Relaxed structures from a DFT study of interstitial Na at the intrinsic stacking fault on (111) in ZnSe (F-43m)

They can include metastable forms and reference structures, such as a clean host or a free molecule. Learned potentials proposed many of the starting structures, and made any amorphous part.

A guest at one site (NaSe96Zn96, charge +1), relaxed in r2SCAN:
193
Lattice="12.0207 -6.9402 0 0 13.8803 0 0 0 26.1967" pbc="T T T"
Na 2.003 1.157 1.619
Se 9.994 -3.457 2.436
Se 8.032 0 2.437
Se 12.01 0.017 2.437
Se 6.032 3.483 2.436
Se 10.007 3.453 2.437
Se 7.994 6.94 2.437
Se 4.016 6.957 2.437
Se 2.003 10.384 2.436
Se 6.019 10.394 2.437
Se 4.101 -0.055 2.48
Se 2.003 3.58 2.48
Se 11.925 6.885 2.48
Zn 11.942 -4.582 3.335
Zn 6.12 -1.22 3.318
Zn 10.026 -1.148 3.28
Zn 8.016 2.301 3.28
Zn 12.008 2.317 3.28
Zn 4.084 2.359 3.335
Zn 9.907 5.72 3.317
Zn 6 5.792 3.28
Zn 2.003 5.911 3.318
Zn 8.01 9.241 3.28
Zn 4.019 9.258 3.28
Zn 2.003 12.634 3.335
Se 6.02 -1.163 5.744
Se 10.017 -1.156 5.723
Se 8.014 2.313 5.723
Se 12.019 2.314 5.723
Se 2.003 5.796 5.744
Se 6.009 5.785 5.723
Se 10.006 5.777 5.744
Se 4.007 9.254 5.723
Se 8.013 9.253 5.723
Se 12.015 -4.624 5.751
Se 4.011 2.316 5.751
Se 2.003 12.719 5.751
Zn 8.025 -2.32 6.562
Zn 12.015 -2.299 6.56
Zn 2.003 1.157 6.56
Zn 6.024 1.154 6.56
Zn 10.017 1.157 6.55
Zn 4.011 4.641 6.56
Zn 8.001 4.62 6.562
Zn 12.01 4.616 6.56
Zn 2.003 8.111 6.562
Zn 6.01 8.097 6.55
Zn 10.002 8.094 6.56
Zn 4.016 11.556 6.56
Se 4.008 -2.314 9
Se 8.017 -2.315 9.001
Se 2.003 1.157 8.999
Se 6.012 1.156 9
Se 10.017 1.157 8.993
Se 0 4.629 9
Se 4.006 4.629 9
Se 8.009 4.625 9.001
Se 12.018 4.626 9
Se 2.003 8.101 9.001
Se 6.01 8.097 8.993
Se 10.015 8.096 9
Zn 6.012 -3.472 9.823
Zn 10.019 -3.471 9.826
Zn 4.008 -0.001 9.823
Zn 8.016 -0.001 9.823
Zn 12.019 0.003 9.823
Zn 2.003 3.472 9.823
Zn 6.008 3.469 9.826
Zn 10.014 3.468 9.823
Zn 4.007 6.944 9.823
Zn 8.01 6.94 9.823
Zn 12.018 6.939 9.823
Zn 2.003 10.413 9.826
Se 6.01 -3.471 12.273
Se 10.017 -3.47 12.275
Se -0.001 0 12.273
Se 4.006 0 12.273
Se 8.014 0 12.273
Se 2.003 3.47 12.273
Se 6.009 3.47 12.275
Se 10.016 3.469 12.273
Se -0.001 6.941 12.273
Se 4.007 6.941 12.273
Se 8.012 6.94 12.273
Se 2.003 10.411 12.275
Zn 10.016 -5.784 13.095
Zn 4.007 -2.313 13.095
Zn 8.013 -2.313 13.094
Zn 2.003 1.157 13.095
Zn 6.01 1.156 13.095
Zn 10.017 1.157 13.097
Zn 0 4.628 13.095
Zn 4.006 4.628 13.095
Zn 8.013 4.627 13.094
Zn 12.019 4.627 13.095
Zn 2.003 8.097 13.094
Zn 6.01 8.097 13.097
Se 10.016 -5.783 15.55
Se 4.006 -2.314 15.55
Se 8.011 -2.312 15.549
Se 2.003 1.157 15.55
Se 6.01 1.157 15.55
Se -0.001 4.627 15.55
Se 4.007 4.627 15.55
Se 8.015 4.628 15.549
Se 2.003 8.095 15.549
Se -0.001 11.567 15.55
Se 10.017 1.157 15.552
Se 6.01 8.097 15.552
Zn 12.019 -6.94 16.359
Zn 6.009 -3.47 16.362
Zn 10.014 -3.469 16.357
Zn 4.007 0 16.359
Zn 8.013 0.001 16.362
Zn 2.003 3.471 16.359
Zn 6.012 3.472 16.357
Zn 10.017 3.47 16.362
Zn -0.001 6.94 16.362
Zn 4.006 6.94 16.362
Zn 8.014 6.941 16.362
Zn 2.003 10.408 16.357
Se 12.019 -6.94 18.814
Se 6.008 -3.469 18.817
Se 10.01 -3.466 18.811
Se 4.007 0 18.814
Se 8.012 0.002 18.817
Se 12.019 -0.002 18.817
Se 2.003 3.471 18.814
Se 6.016 3.474 18.811
Se 10.018 3.471 18.817
Se 4.007 6.938 18.817
Se 8.014 6.942 18.817
Se 2.003 10.403 18.811
Zn 8.011 -4.626 19.622
Zn 12.013 -4.622 19.605
Zn 6.01 -1.157 19.622
Zn 10.014 -1.155 19.622
Zn 4.014 2.318 19.605
Zn 8.016 2.315 19.622
Zn 2.003 5.784 19.622
Zn 6.012 5.785 19.622
Zn 10.016 5.784 19.622
Zn -0.001 9.251 19.622
Zn 4.007 9.251 19.622
Zn 2.003 12.715 19.605
Se 8.009 -4.624 22.082
Se 12.004 -4.617 22.067
Se 6.011 -1.157 22.084
Se 10.012 -1.154 22.082
Se 4.022 2.323 22.067
Se 8.018 2.316 22.082
Se 2.003 5.785 22.084
Se 6.014 5.786 22.082
Se 10.015 5.783 22.084
Se -0.001 9.248 22.082
Se 4.006 9.248 22.082
Se 2.003 12.705 22.067
Zn 2.003 1.157 22.758
Zn 8.014 -2.314 22.894
Zn 12.017 -2.304 22.88
Zn 6.019 1.155 22.88
Zn 10.017 1.157 22.894
Zn 4.009 4.636 22.88
Zn 8.012 4.626 22.894
Zn 12.014 4.619 22.88
Zn 2.003 8.098 22.894
Zn 6.01 8.097 22.894
Zn 10.007 8.095 22.88
Zn 4.013 11.56 22.88
Se 2.003 1.157 25.243
Se 11.998 -2.295 25.346
Se 6.036 1.167 25.347
Se 4.029 4.645 25.346
Se 12.016 4.599 25.346
Se 9.99 8.107 25.346
Se 4.011 11.539 25.346
Se 8.013 -2.313 25.356
Se 10.017 1.157 25.355
Se 8.013 4.627 25.356
Se 2.003 8.097 25.356
Se 6.01 8.097 25.355
Zn 4.088 -0.047 26.112
Zn 2.003 3.564 26.112
Zn 11.939 6.893 26.112
Zn 6.024 -3.479 26.177
Zn 10.009 -3.466 26.177
Zn 8.028 -0.008 26.177
Zn 6.017 3.474 26.177
Zn 10.002 3.461 26.177
Zn 7.998 6.932 26.177
Zn -0.001 6.957 26.177
Zn 4.007 6.957 26.177
Zn 2.003 10.402 26.177

A guest at one site (NaSe96Zn96, charge +1), relaxed in r2SCAN:
193
Lattice="12.0207 -6.9402 0 0 13.8803 0 0 0 26.1967" pbc="T T T"
Zn 9.97 -3.475 0.001
Zn 8.022 -0.005 -0.001
Zn 12.001 0.043 0.001
Zn 10.064 3.465 0.001
Zn 12.012 6.935 -0.001
Zn 4.007 6.95 -0.001
Zn 8.033 6.983 0.001
Zn 1.976 10.372 0.001
Zn 6.038 10.372 0.001
Na 4.007 2.313 0.81
Se 10.015 -3.469 2.446
Se 4.007 -0.006 2.445
Se 8.016 -0.002 2.444
Se 12.018 0.001 2.446
Se 1.998 3.473 2.445
Se 6.015 3.473 2.445
Se 10.019 3.471 2.446
Se 4.007 6.943 2.444
Se 8.016 6.941 2.446
Se 12.018 6.938 2.444
Se 2.003 10.408 2.446
Se 6.01 10.408 2.446
Zn 8.014 -4.627 3.278
Zn 12.004 -4.638 3.276
Zn 6.028 -1.166 3.276
Zn 10.019 -1.158 3.276
Zn 8.031 2.303 3.276
Zn 2.004 5.803 3.276
Zn 6.009 5.803 3.276
Zn 10.015 5.782 3.276
Zn 0 9.253 3.278
Zn 4.007 9.256 3.276
Zn 1.986 12.714 3.276
Zn 4.007 2.313 3.499
Se 8.014 -4.627 5.721
Se 12.018 -4.625 5.719
Se 6.01 -1.16 5.719
Se 10.017 -1.157 5.719
Se 8.016 2.315 5.719
Se 2 5.785 5.719
Se 6.013 5.785 5.719
Se 10.017 5.783 5.719
Se 0 9.253 5.721
Se 4.007 9.253 5.719
Se 2.003 12.72 5.719
Se 4.007 2.313 5.856
Zn 8.017 -2.316 6.545
Zn 12.017 -2.312 6.547
Zn 10.021 1.155 6.545
Zn 8.017 4.628 6.547
Zn 12.017 4.624 6.545
Zn 2.003 8.101 6.545
Zn 6.011 8.101 6.545
Zn 10.013 8.095 6.545
Zn 4.007 11.563 6.547
Zn 1.962 1.133 6.577
Zn 6.052 1.133 6.577
Zn 4.007 4.675 6.577
Se 10.016 -5.784 8.99
Se 4.007 -2.314 8.99
Se 8.015 -2.314 8.99
Se 1.996 1.152 9.012
Se 6.018 1.152 9.012
Se 10.018 1.156 8.99
Se -0.001 4.627 8.99
Se 4.007 4.635 9.012
Se 8.014 4.627 8.99
Se 12.019 4.626 8.99
Se 2.003 8.098 8.99
Se 6.01 8.098 8.99
Zn 6.012 -3.47 9.815
Zn 10.017 -3.472 9.815
Zn 4.007 -0.005 9.821
Zn 8.023 -0.006 9.827
Zn 1.999 3.473 9.821
Zn 6.015 3.473 9.821
Zn 10.018 3.469 9.815
Zn 0.001 6.941 9.815
Zn 8.013 6.941 9.815
Zn 12.011 6.934 9.827
Zn 4.007 6.951 9.827
Zn 2.002 10.411 9.815
Se 6.01 -3.469 12.269
Se 10.017 -3.471 12.269
Se 4.007 -0.001 12.273
Se 8.017 -0.002 12.276
Se 2.002 3.471 12.273
Se 6.011 3.471 12.273
Se 10.016 3.469 12.269
Se 0.001 6.94 12.269
Se 4.007 6.944 12.276
Se 8.013 6.94 12.269
Se 12.017 6.938 12.276
Se 2.003 10.411 12.269
Zn 8.014 -2.316 13.093
Zn 12.019 -2.313 13.093
Zn 2.002 1.156 13.091
Zn 6.011 1.156 13.091
Zn 10.02 1.157 13.093
Zn 4.007 4.627 13.091
Zn 8.015 4.627 13.093
Zn 12.019 4.624 13.093
Zn 2.001 8.099 13.093
Zn 6.012 8.099 13.093
Zn 10.014 8.097 13.093
Zn 4.007 11.565 13.093
Se 10.016 -5.783 15.55
Se 8.014 -2.315 15.55
Se 2.004 1.157 15.548
Se 6.009 1.157 15.548
Se 10.018 1.157 15.55
Se 4.007 4.625 15.548
Se 2.002 8.098 15.55
Se 6.011 8.098 15.55
Se 0 11.566 15.55
Se 4.007 -2.315 15.55
Se -0.001 4.627 15.55
Se 8.014 4.627 15.55
Zn 6.011 -3.47 16.362
Zn 10.017 -3.471 16.362
Zn 0.001 0 16.355
Zn 4.007 -0.001 16.359
Zn 8.013 0 16.355
Zn 2.003 3.47 16.359
Zn 6.011 3.47 16.359
Zn 10.017 3.47 16.362
Zn 0 6.94 16.362
Zn 4.007 6.939 16.355
Zn 8.013 6.94 16.362
Zn 2.003 10.41 16.362
Se 6.01 -3.471 18.819
Se 10.017 -3.47 18.819
Se 0.003 0.002 18.811
Se 4.007 0 18.816
Se 8.01 0.002 18.811
Se 2.003 3.47 18.816
Se 6.01 3.47 18.816
Se 10.017 3.47 18.819
Se -0.001 6.94 18.819
Se 4.007 6.936 18.811
Se 8.014 6.94 18.819
Se 2.003 10.41 18.819
Zn 8.014 -4.627 19.625
Zn 2.003 -1.156 19.62
Zn 6.011 -1.156 19.62
Zn 10.011 -1.154 19.613
Zn 0 2.313 19.62
Zn 4.007 2.313 19.616
Zn 8.013 2.313 19.619
Zn 2.004 5.783 19.619
Zn 6.009 5.783 19.62
Zn 10.023 5.787 19.613
Zn 4.007 9.247 19.613
Zn 0 9.253 19.625
Se 8.014 -4.627 22.088
Se 2.003 -1.156 22.084
Se 6.01 -1.156 22.084
Se 10 -1.147 22.073
Se 0.001 2.313 22.084
Se 4.007 2.313 22.082
Se 8.013 2.313 22.084
Se 2.004 5.783 22.084
Se 6.009 5.783 22.084
Se 10.034 5.793 22.073
Se 4.007 9.233 22.073
Se 0 9.253 22.088
Zn 12.005 -2.305 22.842
Zn 8.029 4.635 22.842
Zn 4.007 11.549 22.842
Zn 10.016 -5.779 22.895
Zn 8.01 -2.317 22.895
Zn 2.005 1.158 22.88
Zn 6.008 1.158 22.88
Zn 10.018 1.161 22.895
Zn 4.007 4.624 22.88
Zn 1.999 8.096 22.895
Zn 6.015 8.096 22.895
Zn 0.003 11.564 22.895
Se 11.91 -2.25 25.312
Se 8.124 4.691 25.312
Se 4.007 11.439 25.312
Se 10.032 -5.769 25.358
Se 7.993 -2.308 25.358
Se 2.003 1.156 25.358
Se 6.011 1.156 25.358
Se 10.002 1.171 25.358
Se 4.007 4.627 25.358
Se 1.998 8.076 25.358
Se 6.015 8.076 25.358
Se 0.02 11.573 25.358
Zn 4.007 -0.219 26.106
Zn 1.814 3.58 26.106
Zn 6.2 3.579 26.106

A guest at one site (NaSe96Zn96, charge +1), relaxed in r2SCAN:
193
Lattice="12.0207 -6.9402 0 0 13.8803 0 0 0 26.1967" pbc="T T T"
Se 10.012 -3.467 2.428
Se 4.007 -0.019 2.413
Se 8.015 -0.001 2.43
Se 12.016 0.002 2.428
Se 1.987 3.479 2.413
Se 6.026 3.479 2.413
Se 10.022 3.473 2.428
Se 4.007 6.941 2.43
Se 8.018 6.943 2.428
Se 12.019 6.939 2.43
Se 2.003 10.405 2.428
Se 6.01 10.405 2.428
Zn 4.007 2.313 3.104
Zn 8.013 -4.627 3.24
Zn 12.011 -4.629 3.226
Zn 6.016 -1.165 3.226
Zn 10.018 -1.157 3.24
Zn 8.023 2.312 3.226
Zn 2 5.793 3.226
Zn 6.014 5.793 3.226
Zn 10.016 5.783 3.24
Zn 0 9.253 3.24
Zn 4.007 9.254 3.24
Zn 1.997 12.716 3.226
Se 4.007 2.313 5.59
Se 8.013 -4.627 5.702
Se 11.993 -4.616 5.693
Se 6.014 -1.186 5.693
Se 10.016 -1.156 5.703
Se 8.04 2.324 5.693
Se 1.98 5.801 5.693
Se 6.033 5.801 5.693
Se 10.018 5.784 5.703
Se 0 9.253 5.702
Se 4.007 9.253 5.703
Se 1.999 12.695 5.693
Zn 8.028 -2.323 6.524
Zn 12.013 -2.309 6.524
Zn 1.922 1.11 6.457
Zn 6.091 1.11 6.457
Zn 10.032 1.149 6.524
Zn 8.021 4.631 6.524
Zn 12.006 4.617 6.524
Zn 4.007 4.721 6.457
Zn 2.002 8.114 6.524
Zn 6.011 8.114 6.524
Zn 10.002 8.089 6.524
Zn 4.007 11.558 6.524
Na 4.007 2.313 8.163
Se 8.023 -2.331 8.98
Se 11.996 -2.3 8.98
Se 1.907 1.101 9.021
Se 6.106 1.101 9.021
Se 10.037 1.157 8.98
Se 8.037 4.641 8.98
Se 12.011 4.609 8.98
Se 4.006 4.738 9.021
Se 1.993 8.114 8.98
Se 6.02 8.113 8.98
Se 9.997 8.097 8.98
Se 4.007 11.539 8.98
Zn 6.023 -3.467 9.83
Zn 10.013 -3.483 9.83
Zn 10.02 3.457 9.83
Zn 0.009 6.95 9.83
Zn 8.004 6.95 9.83
Zn 1.99 10.413 9.83
Zn 4.007 -0.091 9.88
Zn 8.124 -0.064 9.864
Zn 1.924 3.516 9.88
Zn 6.089 3.516 9.88
Zn 11.91 6.876 9.864
Zn 4.007 7.068 9.864
Se 6.012 -3.466 12.278
Se 10.019 -3.474 12.278
Se 4.006 -0.004 12.301
Se 8.027 -0.008 12.295
Se 1.999 3.472 12.301
Se 6.013 3.472 12.301
Se 10.015 3.466 12.278
Se 0.004 6.94 12.278
Se 8.009 6.94 12.278
Se 12.006 6.932 12.295
Se 4.006 6.956 12.295
Se 2.001 10.414 12.278
Zn 8.018 -2.324 13.121
Zn 12.008 -2.306 13.123
Zn 1.991 1.15 13.115
Zn 6.021 1.15 13.115
Zn 10.028 1.158 13.121
Zn 4.006 4.64 13.115
Zn 8.026 4.634 13.123
Zn 12.016 4.616 13.121
Zn 1.996 8.106 13.121
Zn 6.017 8.106 13.121
Zn 10.006 8.098 13.121
Zn 4.006 11.552 13.123
Se 10.015 -5.783 15.566
Se 8.013 -2.316 15.566
Se 12.017 -2.312 15.566
Se 2.001 1.156 15.56
Se 6.011 1.156 15.56
Se 10.018 1.158 15.566
Se 4.006 4.628 15.56
Se 8.016 4.628 15.567
Se 2.001 8.098 15.565
Se 6.012 8.098 15.566
Se 0 11.565 15.566
Se 4.006 11.564 15.566
Zn 6.011 -3.471 16.389
Zn 10.016 -3.471 16.389
Zn 4.006 -0.001 16.382
Zn 8.015 -0.001 16.384
Zn 2.002 3.471 16.382
Zn 6.011 3.471 16.382
Zn 10.018 3.47 16.389
Zn -0.001 6.941 16.389
Zn 4.006 6.942 16.383
Zn 8.014 6.941 16.389
Zn 12.018 6.939 16.384
Zn 2.002 10.409 16.389
Se 6.01 -3.471 18.833
Se 10.016 -3.47 18.833
Se 0 0 18.828
Se 4.006 0 18.827
Se 8.013 0 18.828
Se 2.003 3.47 18.827
Se 6.01 3.47 18.827
Se 10.017 3.47 18.833
Se -0.001 6.94 18.833
Se 4.006 6.939 18.828
Se 8.014 6.94 18.833
Se 2.003 10.41 18.833
Zn 8.013 -4.627 19.647
Zn 2.003 -1.156 19.643
Zn 6.01 -1.156 19.643
Zn 10.015 -1.156 19.644
Zn 0 2.313 19.643
Zn 4.006 2.313 19.642
Zn 8.013 2.313 19.643
Zn 2.003 5.783 19.643
Zn 6.01 5.783 19.643
Zn 10.018 5.784 19.644
Zn 0 9.253 19.647
Zn 4.006 9.252 19.644
Se 8.013 -4.627 22.097
Se 2.004 -1.157 22.093
Se 6.009 -1.157 22.093
Se 10.014 -1.155 22.094
Se 0 2.314 22.093
Se 4.006 2.313 22.092
Se 8.013 2.314 22.093
Se 2.003 5.783 22.093
Se 6.01 5.783 22.093
Se 10.02 5.785 22.094
Se 0 9.253 22.097
Se 4.006 9.25 22.094
Zn 10.018 -5.783 22.905
Zn 8.012 -2.313 22.905
Zn 12.018 -2.312 22.899
Zn 2.003 1.156 22.901
Zn 6.01 1.156 22.901
Zn 10.016 1.158 22.905
Zn 4.007 4.627 22.901
Zn 8.016 4.628 22.899
Zn 2.003 8.095 22.905
Zn 6.01 8.095 22.905
Zn 0.001 11.567 22.905
Zn 4.007 11.564 22.899
Se 10.019 -5.782 25.36
Se 8.011 -2.313 25.36
Se 12.014 -2.31 25.354
Se 2.003 1.156 25.357
Se 6.01 1.156 25.357
Se 10.015 1.158 25.36
Se 4.007 4.627 25.357
Se 8.02 4.63 25.354
Se 2.003 8.094 25.36
Se 6.011 8.094 25.36
Se 0.002 11.567 25.36
Se 4.007 11.559 25.354
Zn 4.007 -0.009 26.148
Zn 1.996 3.474 26.148
Zn 6.017 3.474 26.148
Zn 10.014 -3.469 26.165
Zn 0 0 26.165
Zn 8.013 0 26.165
Zn 12.018 0.002 26.165
Zn 10.02 3.471 26.165
Zn 4.007 6.94 26.165
Zn 8.016 6.942 26.165
Zn 2.003 10.407 26.165
Zn 6.01 10.407 26.165

A guest at one site (NaSe96Zn96, charge +1), relaxed in r2SCAN:
193
Lattice="12.0207 -6.9402 0 0 13.8803 0 0 0 26.1967" pbc="T T T"
Se 6.011 -3.471 2.432
Se 10.018 -3.473 2.432
Se 0.004 0 2.424
Se 4.007 -0.002 2.43
Se 8.01 0 2.424
Se 2.004 3.468 2.43
Se 6.01 3.468 2.43
Se 10.017 3.467 2.432
Se 0.001 6.938 2.432
Se 4.007 6.934 2.424
Se 8.013 6.938 2.431
Se 2.003 10.409 2.432
Zn 2.003 -1.157 3.236
Zn 6.011 -1.157 3.235
Zn 10.012 -1.156 3.226
Zn 0.002 2.31 3.236
Zn 4.007 2.311 3.232
Zn 8.012 2.31 3.235
Zn 2.006 5.781 3.235
Zn 6.008 5.781 3.235
Zn 10.023 5.784 3.226
Zn 4.007 9.246 3.226
Zn 0 9.251 3.238
Zn 8.014 9.251 3.238
Se 2.002 -1.157 5.701
Se 6.008 -1.157 5.701
Se 9.999 -1.152 5.686
Se 0.002 2.307 5.701
Se 4.005 2.309 5.699
Se 8.008 2.307 5.701
Se 12.019 2.309 5.701
Se 2.005 5.777 5.701
Se 6.005 5.777 5.701
Se 10.032 5.789 5.686
Se 4.005 9.23 5.686
Se 8.012 9.249 5.701
Zn 8.008 -2.32 6.508
Zn 12.004 -2.309 6.457
Zn 2.007 1.155 6.507
Zn 6.003 1.155 6.507
Zn 10.016 1.157 6.508
Zn 4.005 4.616 6.507
Zn 8.026 4.631 6.457
Zn 1.997 8.091 6.508
Zn 6.012 8.091 6.508
Zn 10.015 8.097 6.508
Zn 4.005 11.546 6.457
Zn 0.001 11.56 6.508
Se 11.918 -2.26 8.925
Se 8.11 4.68 8.925
Se 4.003 11.449 8.926
Se 10.032 -5.772 8.97
Se 7.988 -2.309 8.97
Se 2.016 1.162 8.991
Se 5.991 1.162 8.99
Se 9.996 1.168 8.97
Se 4.003 4.605 8.99
Se 1.996 8.07 8.97
Se 6.011 8.07 8.97
Se 0.018 11.571 8.97
Zn 4.003 -0.202 9.729
Zn 1.828 3.566 9.728
Zn 6.179 3.566 9.728
Zn 9.971 -3.474 9.807
Zn 8.009 -0.003 9.808
Zn 11.996 0.034 9.807
Zn 10.057 3.466 9.807
Zn 4.003 6.935 9.808
Zn 12.019 6.937 9.808
Zn 8.032 6.974 9.807
Zn 1.978 10.37 9.807
Zn 6.028 10.369 9.807
Na 4.004 2.311 10.878
Se 10.003 -3.472 12.26
Se 4.004 -0.057 12.264
Se 8.022 -0.007 12.262
Se 12.013 0.009 12.26
Se 1.952 3.497 12.264
Se 6.056 3.497 12.263
Se 10.026 3.468 12.26
Se 8.016 6.949 12.26
Se 12.007 6.933 12.263
Se 4.004 6.952 12.262
Se 1.994 10.4 12.26
Se 6.014 10.4 12.26
Zn 10.014 -5.778 13.107
Zn 8.006 -2.318 13.107
Zn 11.953 -2.276 13.124
Zn 1.964 1.135 13.12
Zn 6.044 1.135 13.12
Zn 10.015 1.162 13.107
Zn 4.004 4.668 13.119
Zn 8.076 4.664 13.124
Zn 1.995 8.094 13.107
Zn 6.013 8.094 13.107
Zn 4.004 11.49 13.124
Zn 0.002 11.563 13.107
Se 10.018 -5.778 15.553
Se 8.011 -2.311 15.553
Se 12.014 -2.307 15.559
Se 2.003 1.16 15.553
Se 6.009 1.16 15.552
Se 10.015 1.162 15.553
Se 4.006 4.629 15.552
Se 8.019 4.633 15.559
Se 2.002 8.097 15.553
Se 6.011 8.097 15.553
Se 0.002 11.57 15.553
Se 4.006 11.563 15.559
Zn 6.014 -3.472 16.384
Zn 10.011 -3.468 16.384
Zn 4.006 -0.002 16.377
Zn 8.017 0.001 16.381
Zn 12.018 0.008 16.384
Zn 1.999 3.475 16.377
Zn 6.014 3.475 16.377
Zn 10.023 3.472 16.384
Zn 4.006 6.948 16.381
Zn 8.016 6.949 16.384
Zn 12.016 6.941 16.381
Zn 1.999 10.408 16.384
Se 6.012 -3.468 18.826
Se 10.017 -3.466 18.826
Se 0.003 0.005 18.823
Se 4.008 0.003 18.819
Se 8.014 0.004 18.823
Se 2.004 3.474 18.819
Se 6.012 3.474 18.819
Se 10.02 3.474 18.826
Se 0 6.945 18.826
Se 4.008 6.942 18.823
Se 8.016 6.944 18.826
Se 2.005 10.413 18.826
Zn 8.015 -4.623 19.646
Zn 2.005 -1.154 19.643
Zn 6.011 -1.154 19.643
Zn 10.017 -1.152 19.644
Zn 0.001 2.318 19.643
Zn 4.008 2.317 19.638
Zn 8.016 2.318 19.643
Zn 2.004 5.788 19.643
Zn 6.013 5.787 19.643
Zn 10.02 5.788 19.644
Zn 0.001 9.257 19.646
Zn 4.008 9.256 19.644
Se 8.016 -4.624 22.093
Se 2.006 -1.154 22.09
Se 6.012 -1.154 22.09
Se 10.018 -1.153 22.092
Se 0.002 2.317 22.09
Se 4.009 2.316 22.085
Se 8.016 2.317 22.09
Se 2.005 5.786 22.09
Se 6.013 5.786 22.09
Se 10.02 5.787 22.092
Se 0.002 9.257 22.093
Se 4.009 9.256 22.092
Zn 10.02 -5.78 22.906
Zn 4.009 -2.311 22.906
Zn 8.015 -2.31 22.906
Zn 2.007 1.16 22.903
Zn 6.012 1.16 22.903
Zn 10.019 1.16 22.906
Zn 0.002 4.63 22.906
Zn 4.009 4.629 22.903
Zn 8.017 4.63 22.906
Zn 2.005 8.099 22.906
Zn 6.013 8.099 22.906
Zn 0.003 11.57 22.906
Se 10.019 -5.783 25.359
Se 4.009 -2.313 25.359
Se 8.016 -2.313 25.359
Se 2.007 1.159 25.356
Se 6.01 1.158 25.356
Se 10.019 1.158 25.359
Se 0.001 4.628 25.359
Se 4.009 4.626 25.356
Se 8.016 4.628 25.359
Se 2.005 8.098 25.359
Se 6.012 8.098 25.359
Se 0.001 11.567 25.359
Zn 6.012 -3.469 26.17
Zn 10.019 -3.47 26.17
Zn 0.003 0.002 26.163
Zn 4.009 0.001 26.167
Zn 8.014 0.002 26.163
Zn 2.005 3.471 26.167
Zn 6.012 3.471 26.167
Zn 10.019 3.47 26.17
Zn 0.002 6.941 26.17
Zn 4.009 6.939 26.163
Zn 8.015 6.941 26.17
Zn 2.005 10.412 26.17
